Relaxed structures: amorphous SiO2/HfO2 with an oxide layer of 75% Lu and 25% Ta

Each slab has the added oxide between SiO2 below and HfO2 above. Learned potentials melted, quenched and relaxed it. DFT then relaxed only its middle, for up to 12 steps.

A slab (Hf24Lu6O110Si24Ta2), relaxed in r2SCAN:
166
Lattice="10.5 0 0 0 10.5 0 0 0 29" pbc="T T F"
O 0.204 5.249 5.171
O 2.096 7.242 5.304
O 9.776 2.42 5.426
O 10 7.893 5.527
O 7.37 8.236 5.509
O 7.091 1.838 5.572
O 4.869 7.239 5.64
O 8.949 10.359 5.635
Si 0.604 6.722 5.792
Si 10.411 3.842 6.008
Si 8.625 1.405 6.058
Si 3.409 7.758 6.149
Si 8.78 8.806 6.108
O 4.255 3.054 6.176
O 3.461 9.398 6.174
Si 6.324 7.329 6.362
Si 5.748 2.313 6.459
O 1.421 3.504 6.591
O 7.015 5.874 6.551
O 9.135 4.276 6.921
O 5.224 0.851 6.98
Si 2.862 2.906 7.098
Si 3.783 0.12 7.205
O 2.651 1.291 7.167
O 6.499 3.457 7.331
Si 7.624 4.631 7.375
O 0.657 6.54 7.409
O 3.221 7.095 7.627
O 8.755 1.414 7.701
O 6.136 8.044 7.826
O 8.639 8.682 7.756
Si 1.826 6.92 8.45
O 3.176 3.6 8.556
Si 7.291 8.768 8.716
O 3.758 9.966 8.666
O 7.843 4.937 8.939
O 7.026 10.352 8.963
Si 8.129 1.098 9.133
O 1.72 8.298 9.307
O 1.736 5.592 9.435
O 7.37 2.364 9.767
Si 2.223 4.086 9.785
Si 2.665 9.55 9.845
O 9.55 0.927 9.92
O 1.634 0.317 10.047
O 7.649 8.074 10.108
O 1.085 2.919 10.151
Si 7.367 3.946 10.162
Si 0.509 1.387 10.454
O 4.579 6.57 10.494
O 5.853 4.227 10.653
O 3.228 4.213 11.063
Si 4.604 5.117 11.126
O 3.39 9.204 11.249
O 8.434 4.187 11.324
Si 8.302 8.162 11.601
O 9.045 6.75 11.84
O 9.418 9.352 11.829
O 0.177 1.329 12.085
Lu 4.867 7.93 12.056
Si 9.118 5.2 12.388
O 6.983 8.507 12.507
O 0.068 4.632 12.725
O 4.737 5.541 12.737
Si 9.891 0.036 12.852
O 2.809 1.411 13.238
Lu 1.299 3.076 13.414
O 8.644 0.533 13.741
O 8.076 5.205 13.66
O 5.565 3.299 13.946
O 5.367 0.441 13.986
O 0.482 10.114 13.966
Si 4.574 4.617 14.082
O 4.125 8.018 14.133
O 3.148 3.861 14.174
Lu 2.553 9.71 14.276
Ta 4.223 1.788 14.449
Lu 7.101 9.611 14.502
Si 8.176 6.247 14.92
O 9.574 7.022 14.879
O 6.917 7.295 14.899
O 0.422 2.622 15.345
O 5.066 5.436 15.375
O 3.032 0.757 15.662
Ta 5.095 7.51 15.75
Lu 9.732 0.637 15.755
O 1.863 8.482 15.811
Lu 6.704 3.455 15.876
O 0.982 5.144 15.992
O 5.69 9.192 16.027
O 8.533 9.38 16.102
O 7.956 5.242 16.177
O 8.101 1.956 16.256
O 4.708 2.478 16.303
Hf 0.565 7.061 16.256
Si 0.602 3.693 16.577
O 4.291 7.428 17.453
Hf 3.253 1.594 17.602
O 1.742 3.141 17.632
O 9.84 3.782 17.648
O 9.567 7.079 17.71
O 9.606 0.378 17.893
O 1.76 0.097 17.973
O 1.598 7.243 18.044
O 6.997 7.177 17.978
O 4.274 10.396 17.97
O 7.001 3.686 18.06
Hf 8.237 8.964 18.11
O 7.059 0.184 18.153
Hf 8.232 5.482 18.264
Hf 2.902 8.852 18.305
Hf 8.209 1.877 18.371
O 4.478 2.127 19.143
O 4.548 5.354 19.321
Hf 5.591 0.064 19.512
Hf 0.421 0.247 19.506
Hf 0.608 3.653 19.539
Hf 5.533 7.089 19.465
O 9.706 8.912 19.509
Hf 5.58 3.734 19.604
O 9.666 5.359 19.648
Hf 0.338 7.075 19.569
O 9.701 2.064 19.716
O 4.361 8.726 19.754
O 6.915 8.905 19.922
O 1.722 1.911 19.996
O 6.904 1.895 20.013
O 1.63 5.359 20.024
O 7.012 5.448 19.973
O 1.7 8.939 19.991
O 0.538 0.153 21.64
O 5.786 0.152 21.641
O 0.537 3.651 21.637
O 5.786 3.652 21.642
O 0.536 7.157 21.639
O 5.787 7.151 21.638
O 8.315 0.149 21.839
O 3.066 0.156 21.834
O 8.313 3.648 21.836
O 3.065 3.655 21.836
O 3.064 7.157 21.831
O 8.314 7.153 21.837
Hf 1.951 1.905 22.122
Hf 7.199 1.899 22.125
Hf 1.951 5.407 22.119
Hf 7.2 5.401 22.124
Hf 1.948 8.906 22.12
Hf 7.2 8.902 22.125
Hf 4.534 0.153 23.225
Hf 9.788 0.151 23.227
Hf 4.537 3.654 23.227
Hf 9.787 3.65 23.223
Hf 4.534 7.155 23.222
Hf 9.787 7.154 23.225
O 0.582 1.905 23.595
O 5.831 1.902 23.599
O 0.583 5.406 23.592
O 3.391 5.406 23.646
O 5.833 5.406 23.598
O 8.643 5.401 23.648
O 0.578 8.906 23.595
O 3.384 8.906 23.65
O 5.825 8.902 23.593
O 3.389 1.906 23.651
O 8.64 1.902 23.652
O 8.636 8.902 23.658

A slab (Hf24Lu6O110Si24Ta2), relaxed in r2SCAN:
166
Lattice="10.5 0 0 0 10.5 0 0 0 29" pbc="T T F"
O 7.592 0.254 5.336
O 5.003 0.852 5.327
O 8.409 8.034 5.342
O 2.281 0.068 5.613
O 10.147 10.115 5.562
O 7.334 5.437 5.714
O 4.732 4.597 5.776
O 6.743 2.852 5.882
Si 8.635 9.6 5.864
Si 6.46 1.243 5.997
O 2.041 4.934 6.05
Si 3.574 0.929 6.125
O 3.147 2.494 6.08
O 9.927 5.965 6.147
Si 8.407 6.592 6.172
Si 6.264 4.363 6.332
Si 3.355 4.049 6.465
Si 0.918 10.482 6.511
Si 0.693 5.272 6.918
O 0.814 1.424 7.233
O 8.428 9.501 7.473
O 3.861 0.274 7.601
O 6.341 0.931 7.589
O 0.218 3.897 7.582
O 7.872 6.981 7.664
O 0.94 9.397 7.715
O 5.873 8.886 7.78
O 6.105 4.55 7.963
O 3.555 4.084 8.09
O 1.153 6.205 8.145
Si 7.405 8.448 8.169
Si 5.293 10.36 8.241
Si 0.314 2.493 8.324
O 9.287 2.164 8.717
Si 4.897 4.13 9.004
Si 0.755 9.3 9.309
O 1.289 2.696 9.605
Si 1.366 6.557 9.769
O 1.724 8.136 9.802
O 7.354 8.349 9.761
O 5.168 2.857 9.896
O 9.81 8.897 9.867
O 5.29 10.287 9.872
O 4.917 5.395 9.977
O 1.055 0.179 10.062
O 8.042 0.326 10.128
Si 8.742 1.782 10.244
O 3.396 1.266 10.316
Si 1.841 1.491 10.521
O 7.585 2.879 10.458
Si 8.389 9.307 10.5
O 10.489 6.176 10.577
O 2.606 6.082 10.744
Si 4.513 0.436 11.137
Si 6.17 2.815 11.15
Si 4.064 5.568 11.328
O 9.553 1.785 11.629
O 8.091 5.82 11.823
O 5.603 1.483 11.954
Si 9.741 5.928 12.026
O 8.226 8.966 12.048
O 1.682 1.793 12.088
O 3.615 4.244 12.091
O 6.215 3.926 12.322
O 5.277 6.305 12.258
O 3.838 10.119 12.328
Si 6.684 5.495 12.597
O 10.448 4.68 12.746
Lu 1.82 3.742 12.957
O 9.993 7.23 13.028
Lu 2.25 0.334 13.535
Ta 9.239 8.885 13.633
O 0.159 10.067 13.626
Lu 9.329 1.708 13.75
O 7.963 0.017 14.027
O 7.07 5.55 14.18
Lu 5.509 2.201 14.318
O 3.402 2.054 14.365
O 7.635 2.931 14.354
O 0.801 2.271 14.497
O 2.696 4.345 14.895
Si 7.292 4.292 15.225
O 8.628 8.456 15.379
O 2.277 8.155 15.632
O 2.252 0.367 15.708
Ta 2.073 2.676 15.818
O 5.756 3.964 15.782
O 5.845 0.798 15.88
Lu 2.048 6.02 15.973
Hf 7.688 10.182 15.988
O 9.196 0.913 16.164
O 8.452 4.502 16.294
O 0.863 4.186 16.419
Si 2.208 9.491 16.493
O 3.581 2.661 17.45
O 1.191 1.982 17.497
O 3.438 5.941 17.606
O 0.918 9.501 17.554
O 6.199 9.545 17.625
O 3.44 9.572 17.625
Hf 9.862 4.547 17.748
O 6.072 6.051 17.735
O 0.81 6.37 17.694
Hf 5.086 0.868 17.875
O 6.155 2.561 17.891
Hf 5.057 4.31 17.887
O 8.812 9.566 17.871
Hf 10.045 0.88 18.047
O 8.833 6.351 17.962
O 9.122 2.657 18.124
Lu 4.905 7.783 18.066
Hf 10.059 7.906 18.276
Hf 2.265 2.543 19.217
O 1.088 4.253 19.209
Hf 2.196 6 19.304
Hf 7.54 2.632 19.392
Hf 7.4 6.086 19.369
Hf 2.222 9.611 19.427
Hf 7.423 9.565 19.41
O 6.327 0.779 19.502
O 6.309 4.34 19.543
O 1.06 0.761 19.605
O 3.648 0.849 19.603
O 1.052 7.905 19.641
O 6.334 7.851 19.628
O 3.615 4.303 19.666
O 3.568 7.819 19.743
O 8.84 0.792 19.796
O 8.817 4.46 19.776
O 8.866 7.941 19.884
O 2.472 2.597 21.445
O 2.47 6.101 21.449
O 2.468 9.592 21.445
O 7.721 2.6 21.456
O 7.717 6.103 21.462
O 7.715 9.596 21.458
O 5.001 2.596 21.646
O 10.248 2.598 21.65
O 5 6.096 21.643
O 10.246 6.098 21.65
O 4.997 9.594 21.651
O 10.244 9.593 21.654
Hf 3.888 0.845 21.928
Hf 9.136 0.846 21.94
Hf 3.886 4.346 21.928
Hf 9.134 4.346 21.942
Hf 3.883 7.844 21.931
Hf 9.13 7.846 21.944
Hf 1.226 2.594 23.033
Hf 6.471 2.595 23.04
Hf 1.22 6.095 23.036
Hf 6.465 6.095 23.043
Hf 1.224 9.592 23.035
Hf 6.469 9.594 23.043
O 2.519 0.842 23.399
O 7.766 0.847 23.411
O 2.519 4.341 23.402
O 7.765 4.343 23.417
O 2.519 7.848 23.409
O 7.765 7.85 23.422
O 0.079 0.846 23.462
O 5.324 0.847 23.462
O 0.078 4.348 23.464
O 5.322 4.348 23.459
O 0.077 7.843 23.466
O 5.322 7.842 23.462

A slab (Hf24Lu6O110Si24Ta2), relaxed in r2SCAN:
166
Lattice="10.5 0 0 0 10.5 0 0 0 29" pbc="T T F"
O 1.678 7.81 5.027
O 2.26 10.498 5.26
O 1.025 2.388 5.47
O 1.518 5.007 5.525
O 9.948 6.637 5.492
O 4.038 8.484 5.679
O 7.526 5.428 5.798
Si 1.042 6.544 5.809
Si 2.509 8.99 5.785
Si 2.102 1.363 6.135
O 3.497 2.172 6.125
O 5.747 3.474 6.2
Si 0.705 3.779 6.245
O 9.637 4.157 6.218
O 5.216 6.1 6.16
O 5.687 0.768 6.285
Si 9.001 5.64 6.347
Si 6.244 4.941 6.646
Si 4.978 2.168 6.739
Si 4.938 7.596 6.688
O 6.199 8.6 6.96
O 2.074 9.091 7.338
O 1.365 6.654 7.408
Si 6.011 10.142 7.426
O 1.629 1.094 7.684
O 0.963 3.523 7.847
O 8.922 6.267 7.839
O 7.383 0.137 8.094
O 9.574 1.588 8.143
O 4.189 7.248 8.056
O 6.573 4.87 8.253
Si 1.471 7.997 8.333
O 4.911 2.234 8.383
Si 0.591 2.062 8.487
O 4.709 10.22 8.452
O 10.448 8.305 8.76
Si 8.236 1.189 8.962
Si 9.293 7.183 9.159
O 7.546 2.565 9.339
Si 6.747 3.947 9.586
Si 3.86 7.19 9.598
O 2.308 7.78 9.723
O 8.087 8.153 9.719
Si 4.819 9.955 10.076
O 8.79 0.284 10.185
O 3.955 5.751 10.192
O 7.684 4.943 10.448
O 9.839 6.204 10.368
O 4.654 8.297 10.458
O 6.354 10.129 10.53
O 5.505 3.741 10.567
Si 7.851 9.517 10.588
O 3.673 0.03 11.007
Si 8.976 5.168 11.341
Si 4.63 4.822 11.373
O 9.563 3.677 11.702
O 3.368 3.988 11.938
Lu 2.797 8.944 12.022
O 8.175 9.242 12.121
O 5.317 5.779 12.459
O 0.978 9.688 12.498
O 8.662 5.951 12.724
Si 10.192 3.133 13.14
O 1.068 3.958 13.119
O 10.489 1.507 13.261
Si 2.57 4.444 13.253
O 2.775 6.012 13.585
Si 7.938 9.354 13.685
Si 0.352 10.494 13.717
O 3.58 8.72 14.007
O 7.463 7.838 14.123
Si 8.194 6.36 14.208
Lu 4.65 6.696 14.234
O 6.139 2.917 14.34
O 9.476 9.661 14.275
O 9.334 3.551 14.4
O 6.928 10.286 14.447
O 3.194 3.565 14.491
O 7.008 5.537 14.941
O 1.244 10.207 15.086
O 9.479 6.475 15.213
Ta 6.243 3.878 15.754
Hf 3.002 9.362 15.84
O 4.594 5.338 16.022
Lu 10.127 8.393 16.029
O 1.327 4.898 16.117
Lu 9.763 4.39 16.236
Lu 6.307 9.426 16.25
O 4.479 0.133 16.338
Ta 2.927 4.02 16.273
O 4.678 7.923 16.292
O 7.755 3.264 16.742
O 1.718 7.942 16.656
O 4.772 2.995 16.804
O 8.056 8.274 16.825
O 2.187 2.412 16.897
Hf 4.768 6.598 17.852
O 6.595 0.247 17.978
Hf 4.649 1.401 18.009
O 10.159 3.03 17.983
O 2.652 0.017 18.059
O 3.011 5.273 18.07
O 6.597 5.559 18.072
O 9.853 5.699 18.134
O 10.082 0.418 18.194
O 10.122 8.121 18.197
Lu 8.231 1.819 18.334
Hf 1.232 1.69 18.515
Hf 1.359 6.994 18.491
Hf 8.17 7.072 18.455
O 6.096 8.005 18.7
O 3.349 7.744 18.858
O 6.067 2.573 19.037
O 3.347 2.402 19.21
Hf 9.991 4.327 19.68
Hf 10.019 9.582 19.706
Hf 6.638 9.666 19.736
Hf 2.916 4.221 19.837
Hf 6.618 4.323 19.752
Hf 2.889 9.519 19.756
O 8.366 3.22 19.916
O 8.303 8.43 19.919
O 4.741 0.012 20.037
O 1.134 3.137 19.986
O 1.21 8.362 19.986
O 4.754 5.292 20.135
O 1.296 5.647 20.141
O 1.267 0.381 20.235
O 8.255 0.409 20.191
O 8.236 5.719 20.212
O 3.006 4.452 21.875
O 6.509 4.452 21.876
O 10.009 4.453 21.878
O 3.008 9.702 21.864
O 6.505 9.704 21.865
O 10.009 9.707 21.863
O 3.007 1.728 22.059
O 6.508 1.728 22.062
O 10.008 1.733 22.06
O 3.008 6.976 22.07
O 6.509 6.976 22.068
O 10.008 6.979 22.058
Hf 1.257 0.613 22.346
Hf 4.756 0.612 22.344
Hf 8.258 0.615 22.345
Hf 1.257 5.861 22.359
Hf 4.758 5.862 22.36
Hf 8.259 5.861 22.36
Hf 10.009 8.449 23.445
Hf 3.008 3.194 23.454
Hf 6.508 3.194 23.456
Hf 10.008 3.195 23.458
Hf 3.008 8.45 23.451
Hf 6.509 8.451 23.451
O 1.259 4.487 23.831
O 4.756 4.487 23.829
O 8.257 4.487 23.833
O 1.257 9.74 23.817
O 4.756 9.741 23.818
O 8.254 9.74 23.814
O 1.258 2.045 23.877
O 4.756 2.045 23.875
O 8.258 2.045 23.879
O 1.253 7.3 23.88
O 4.758 7.3 23.883
O 8.262 7.301 23.88

A slab (Hf24Lu6O110Si24Ta2), relaxed in r2SCAN:
166
Lattice="10.5 0 0 0 10.5 0 0 0 29" pbc="T T F"
O 5.72 2.302 5.125
O 0.426 2.668 5.06
O 3.056 2.138 5.183
O 8.345 2.953 5.213
O 6.562 4.777 5.691
Si 6.883 3.196 5.821
Si 9.728 3.36 5.921
Si 4.426 1.811 5.973
Si 1.737 2.535 6.016
O 10.031 4.957 6.046
O 4.343 6.039 6.015
O 3.531 8.483 6.094
O 1.696 6.511 6.194
O 4.562 0.267 6.35
Si 3.181 6.99 6.595
Si 5.746 5.693 6.74
O 1.871 3.975 6.785
Si 0.891 5.282 6.886
O 1.403 1.349 7.092
O 6.633 6.939 7.228
Si 4.098 9.515 7.216
O 4.299 2.592 7.397
O 6.863 2.815 7.415
O 9.836 2.84 7.475
O 9.449 0.381 7.95
Si 0.095 1.511 8.048
O 5.412 4.876 8.101
O 5.341 8.984 8.106
Si 5.512 3.273 8.215
O 3.284 7.019 8.23
O 7.892 8.933 8.277
O 0.522 5.616 8.424
Si 6.588 8.017 8.432
O 2.936 9.624 8.368
Si 8.465 10.221 9.033
Si 2.662 8.232 9.162
O 1.087 7.982 9.35
O 7.332 0.744 9.569
O 0.432 1.682 9.603
O 5.609 2.7 9.73
Si 0.773 6.418 9.798
O 6.506 7.505 9.958
O 9.264 9.718 10.321
Si 6.164 1.35 10.504
O 5.007 0.201 10.567
O 9.894 6.278 10.637
O 3.458 8.468 10.604
O 2.424 0.432 10.697
O 2.008 6.038 10.726
Si 1.115 1.305 10.997
Si 3.667 10.039 11.131
O 3.806 4.159 11.55
Si 6.518 7.219 11.544
O 1.476 2.693 11.699
O 5.71 5.871 11.834
Si 9.662 9.762 11.873
O 6.551 1.802 12.002
O 0.204 0.497 12.059
Lu 3.507 6.177 12.148
Si 9.681 6.948 12.086
O 10.456 8.377 12.134
O 8.015 7.152 12.173
Si 2.728 3.358 12.43
O 5.75 8.41 12.398
Lu 5.669 3.697 12.761
O 3.649 9.907 12.76
O 8.425 9.844 12.866
O 3.699 2.316 13.181
O 2 4.524 13.38
O 9.998 6.214 13.447
Si 4.748 8.974 13.556
O 7.731 4.418 13.729
O 9.03 2.005 13.81
O 4.438 5.098 14.012
Lu 7.421 0.594 14.091
O 3.846 7.702 14.105
Si 8.777 3.445 14.489
Lu 8.173 6.399 14.503
O 5.912 2.368 14.65
O 5.372 10.029 14.605
O 10.332 3.817 14.873
Si 1.443 4.168 14.886
Lu 3.645 1.202 14.969
O 6.23 7.125 15.131
O 1.981 2.678 15.267
Lu 0.081 1.405 15.442
Ta 4.631 6.341 15.384
O 1.891 0.201 15.944
O 8.772 0.168 15.899
O 8.123 2.982 15.933
O 1.915 5.282 15.953
O 8.731 5.596 16.229
O 5.463 4.654 16.297
Ta 6.264 2.894 16.42
O 4.685 1.671 16.863
O 4.076 6.739 17.236
O 0.029 1.368 17.629
O 7.034 1.46 17.739
Hf 8.794 0.08 17.925
O 0.093 4.049 17.935
O 0.018 9.318 17.905
O 7.01 9.406 17.948
Hf 1.672 10.493 17.926
Hf 1.709 5.319 18.001
O 0.075 6.575 17.972
O 3.619 9.654 17.956
O 6.969 3.985 18.076
O 3.551 4.268 18.124
Hf 8.851 5.451 18.136
O 7.039 6.543 18.077
Hf 5.406 0.149 18.22
Hf 5.359 5.436 18.35
O 2.041 1.621 19.134
O 2.083 6.865 19.331
Hf 0.093 2.709 19.374
Hf 0.067 7.974 19.441
Hf 3.593 8.162 19.445
O 8.857 1.527 19.508
Hf 3.566 2.903 19.541
Hf 7.113 8.002 19.474
O 5.236 1.638 19.571
Hf 7.174 2.669 19.561
O 5.189 6.944 19.714
O 8.843 6.871 19.727
O 8.816 9.365 19.844
O 8.83 4.044 19.896
O 1.751 4.081 19.931
O 1.798 9.376 19.869
O 5.342 9.46 19.929
O 5.331 4.155 19.999
O 0.064 2.985 21.588
O 3.567 2.986 21.584
O 7.074 2.983 21.588
O 0.064 8.237 21.577
O 3.566 8.238 21.578
O 7.069 8.232 21.579
O 0.064 0.264 21.771
O 3.568 0.264 21.773
O 7.067 0.26 21.769
O 0.062 5.511 21.779
O 3.564 5.51 21.781
O 7.067 5.51 21.78
Hf 1.812 4.396 22.07
Hf 5.315 4.398 22.071
Hf 8.814 4.393 22.074
Hf 1.814 9.649 22.058
Hf 5.316 9.647 22.061
Hf 8.815 9.643 22.057
Hf 0.064 1.728 23.167
Hf 3.567 1.732 23.166
Hf 7.068 1.726 23.167
Hf 0.063 6.985 23.163
Hf 3.562 6.986 23.164
Hf 7.065 6.983 23.166
O 1.817 3.023 23.541
O 5.314 3.024 23.541
O 8.816 3.02 23.549
O 1.812 8.277 23.53
O 5.311 8.278 23.536
O 8.815 8.275 23.535
O 1.815 0.582 23.586
O 5.319 0.582 23.59
O 8.813 0.577 23.587
O 1.812 5.836 23.594
O 5.314 5.838 23.593
O 8.812 5.834 23.597

A slab (Hf24Lu6O110Si24Ta2), relaxed in r2SCAN:
166
Lattice="10.5 0 0 0 10.5 0 0 0 29" pbc="T T F"
O 8.34 2.939 5.035
O 9.342 5.638 5.274
O 2.795 9.296 5.465
O 4.373 0.968 5.623
O 0.444 3.66 5.633
O 0.24 7.899 5.599
Si 9.357 4.074 5.721
O 2.63 5.498 5.739
O 7.881 7.636 5.995
O 5.598 9.187 6.045
Si 9.432 7.019 6.142
O 2.979 3.093 6.24
O 5.832 3.13 6.163
Si 4.148 9.952 6.17
O 5.072 6.774 6.333
Si 1.552 8.604 6.338
Si 7.42 2.819 6.443
Si 1.805 4.212 6.365
Si 4.413 2.364 6.471
Si 6.339 7.835 6.609
Si 3.541 6.37 6.788
O 8.438 3.956 7.119
O 2.469 7.542 7.202
O 0.802 9.751 7.201
O 7.462 1.465 7.376
O 9.897 6.681 7.682
O 1.189 4.68 7.822
O 3.784 10.035 7.763
O 4.423 2.023 8.06
O 3.766 5.393 8.062
O 6.7 7.83 8.187
Si 0.62 0.262 8.441
O 9.77 1.144 8.427
O 1.883 1.278 8.441
Si 3.447 0.871 8.624
Si 0.252 5.694 8.683
Si 8.202 1.289 8.831
O 7.353 5.452 9.441
O 8.067 2.792 9.526
Si 3.075 5.877 9.536
O 1.423 6.407 9.551
Si 7.154 7.066 9.554
O 7.657 0.198 9.845
O 9.883 4.868 9.751
O 0.599 9.748 9.783
O 3.691 0.579 10.138
Si 8.341 4.296 10.095
O 3.722 7.271 10.068
O 8.503 7.742 10.199
O 2.979 4.802 10.695
O 6.101 7.469 10.691
Si 4.649 7.74 11.315
Si 0.73 9.259 11.352
Si 7.356 0.445 11.462
Si 4.392 0.375 11.55
O 5.859 1.017 11.574
O 8.372 4.269 11.683
Si 8.341 8.261 11.746
Lu 1.269 5.51 11.776
O 4.397 9.271 11.787
O 1.471 7.925 11.909
O 1.367 0.076 12.065
O 9.771 8.963 12.111
O 7.297 9.442 12.063
O 8.399 1.384 12.178
O 0.934 3.293 12.377
O 3.563 1.29 12.574
O 4.579 6.847 12.658
O 7.895 6.995 12.664
Ta 1.727 1.707 12.998
Lu 9.172 3.018 13.138
O 10.208 6.003 13.317
O 2.268 6.089 13.613
Si 8.681 6.184 13.808
O 0.062 1.259 13.882
Si 3.785 6.502 14.016
Lu 0.872 7.633 14.248
O 8.153 4.787 14.456
O 2.565 2.01 14.721
O 4.391 5.331 14.912
O 8.82 7.298 15.006
O 3.607 7.861 14.977
O 8.421 2.251 15.192
Hf 9.612 0.591 15.462
O 1.198 4.185 15.612
O 0.717 9.48 15.653
O 8.224 9.693 15.724
Lu 3.299 3.784 15.802
Si 8.011 8.159 16.147
Lu 2.374 0.5 16.224
Hf 7.912 3.821 16.296
O 0.774 6.831 16.275
O 6.444 7.823 16.315
O 0.404 1.558 16.573
O 5.955 3.983 16.728
Hf 4.498 8.133 16.752
Ta 0.778 5.058 17.148
O 4.306 10.131 17.078
O 9.274 5.059 17.224
O 3.527 2.244 17.488
O 8.845 7.765 17.529
Hf 0.56 8.47 17.649
O 2.749 4.977 17.684
O 2.616 7.969 17.678
O 8.529 2.604 17.929
O 1.56 10.364 18.021
O 4.714 6.737 18.244
O 9.585 10.166 18.162
Hf 5.081 1.15 18.376
Hf 5.284 4.856 18.439
Hf 10.477 1.543 18.53
O 0.754 3.463 18.486
O 0.523 6.374 18.786
O 6.547 10.376 18.79
O 7.134 5.216 19.003
Hf 8.963 6.33 19.12
O 5.898 2.864 19.184
Hf 2.775 6.833 19.389
Lu 2.581 3.042 19.503
Hf 8.231 9.959 19.606
Hf 7.845 3.235 19.692
O 1.206 8.448 19.723
Hf 2.408 9.987 19.796
O 3.963 1.065 19.975
O 1.315 1.306 20.013
O 3.847 4.86 20.032
O 8.938 1.361 20.117
O 8.901 8.133 20.108
O 9.254 4.62 20.169
O 3.787 8.399 20.154
O 2.649 3.026 21.797
O 7.901 3.026 21.787
O 2.651 6.525 21.798
O 7.902 6.526 21.787
O 2.649 10.028 21.798
O 7.9 10.027 21.788
O 5.175 3.022 21.992
O 10.428 3.023 21.987
O 5.175 6.521 21.99
O 10.429 6.523 21.985
O 5.175 10.022 21.992
O 10.427 10.021 21.988
Hf 4.062 1.272 22.284
Hf 9.314 1.272 22.272
Hf 4.062 4.771 22.284
Hf 9.314 4.772 22.272
Hf 4.063 8.271 22.282
Hf 9.315 8.272 22.271
Hf 1.397 3.021 23.38
Hf 6.651 3.021 23.374
Hf 1.397 6.521 23.379
Hf 6.651 6.521 23.373
Hf 1.397 10.021 23.38
Hf 6.651 10.021 23.374
O 7.944 1.274 23.744
O 7.944 4.774 23.742
O 7.943 8.273 23.741
O 0.251 1.272 23.8
O 2.691 1.275 23.756
O 5.504 1.271 23.805
O 0.25 4.773 23.801
O 2.691 4.772 23.755
O 5.504 4.772 23.805
O 0.25 8.271 23.802
O 2.692 8.274 23.754
O 5.504 8.271 23.805
